Relaxed structures: Fm-3m Ag(111) on P63/mmc Hf(10-11)

8 cells of Ag(111) on 3 of Hf(10-11), with [21-3] along [1-10-1]; the film is strained by −0.8% and −4.5% in the plane and +2.3% along its normal. The learned potential PET-MAD placed the film on the substrate, for up to three pairs of terminations. DFT then relaxed up to 6 Å on each side of the interface, with the rest of the substrate held and the rest of the film rigid, and the same atoms of each slab alone.

The interface (Ag40Hf30), relaxed in r2SCAN+rVV10:
70
Lattice="-4.7741 -5.7287 0 4.7741 -5.7287 0 0 0 35.84" pbc="T T F"
Hf 0.001 -10.298 6.92
Hf -1.591 -4.57 6.92
Hf 1.592 -4.57 6.92
Hf -3.187 -7.151 7.288
Hf -0.004 -7.151 7.288
Hf 3.179 -7.151 7.288
Hf -1.589 -9.029 9.172
Hf 1.594 -9.029 9.172
Hf 0.003 -3.3 9.172
Hf -1.594 -5.935 9.645
Hf 1.588 -5.935 9.645
Hf -0.003 -0.206 9.645
Hf 0 -7.722 11.659
Hf -1.591 -1.994 11.659
Hf 1.591 -1.994 11.659
Hf -3.183 -4.637 12.062
Hf 0 -4.637 12.062
Hf 3.183 -4.637 12.062
Hf -1.589 -6.408 14.101
Hf 1.596 -6.397 14.08
Hf -0.003 -0.668 14.081
Hf 0.006 -9.032 14.485
Hf -1.588 -3.322 14.476
Hf 1.593 -3.303 14.486
Hf -3.179 -5.158 16.495
Hf 0.003 -5.159 16.497
Hf 3.188 -5.151 16.479
Hf -1.584 -7.788 16.847
Hf 1.609 -7.808 16.781
Hf -0.003 -2.078 16.785
Ag 0.703 -9.451 19.016
Ag -1.594 -5.094 19.048
Ag 0.872 -3.728 19.024
Ag -3.919 -6.554 19.19
Ag 0.727 -6.579 19.187
Ag -1.592 -2.308 19.247
Ag 3.167 -5.22 19.282
Ag -1.608 -8.043 19.542
Ag 0.058 -10.873 21.629
Ag 0.049 -5.147 21.589
Ag -2.333 -3.728 21.602
Ag 0.081 -2.297 21.606
Ag 0.088 -8.02 21.69
Ag 2.448 -6.604 21.667
Ag -2.339 -6.539 21.704
Ag 2.428 -3.763 21.726
Ag -0.7 -9.451 24.033
Ag 1.687 -8.019 24.033
Ag -0.701 -6.587 24.033
Ag -3.088 -5.155 24.033
Ag 1.687 -5.155 24.033
Ag -0.7 -3.723 24.033
Ag 1.687 -2.291 24.033
Ag -0.701 -0.858 24.033
Ag 0.936 -9.452 26.427
Ag -1.451 -8.02 26.427
Ag -3.838 -6.588 26.427
Ag 0.936 -6.588 26.427
Ag -1.45 -5.156 26.427
Ag 3.324 -5.156 26.427
Ag 0.936 -3.724 26.427
Ag -1.45 -2.292 26.427
Ag 0.17 -10.884 28.852
Ag 0.17 -8.02 28.852
Ag -2.217 -6.588 28.852
Ag 2.557 -6.588 28.852
Ag 0.17 -5.156 28.852
Ag -2.217 -3.723 28.852
Ag 2.557 -3.723 28.852
Ag 0.17 -2.291 28.852

The strained slab of Fm-3m Ag(111) alone (Ag40), relaxed in r2SCAN+rVV10:
40
Lattice="-4.7741 -5.7287 0 4.7741 -5.7287 0 0 0 23.04" pbc="T T F"
Ag 0.814 -9.424 6.7
Ag -1.574 -7.991 6.703
Ag -3.961 -6.56 6.702
Ag 0.814 -6.559 6.7
Ag -1.573 -5.127 6.699
Ag 3.201 -5.127 6.702
Ag 0.815 -3.695 6.703
Ag -1.573 -2.263 6.701
Ag 0.065 -10.854 9.123
Ag 0.065 -7.991 9.123
Ag -2.323 -6.561 9.122
Ag 2.45 -6.559 9.126
Ag 0.063 -5.127 9.122
Ag -2.322 -3.695 9.123
Ag 2.451 -3.697 9.125
Ag 0.065 -2.263 9.125
Ag -0.679 -9.425 11.522
Ag 1.708 -7.992 11.522
Ag -0.679 -6.56 11.522
Ag -3.066 -5.128 11.522
Ag 1.708 -5.128 11.522
Ag -0.679 -3.696 11.522
Ag 1.708 -2.264 11.522
Ag -0.679 -0.831 11.522
Ag 0.958 -9.425 13.915
Ag -1.429 -7.993 13.915
Ag -3.816 -6.561 13.915
Ag 0.958 -6.561 13.915
Ag -1.429 -5.129 13.915
Ag 3.345 -5.129 13.915
Ag 0.958 -3.697 13.915
Ag -1.429 -2.264 13.915
Ag 0.192 -10.857 16.341
Ag 0.192 -7.993 16.341
Ag -2.195 -6.561 16.341
Ag 2.579 -6.561 16.341
Ag 0.192 -5.129 16.341
Ag -2.195 -3.696 16.341
Ag 2.579 -3.696 16.341
Ag 0.192 -2.264 16.341
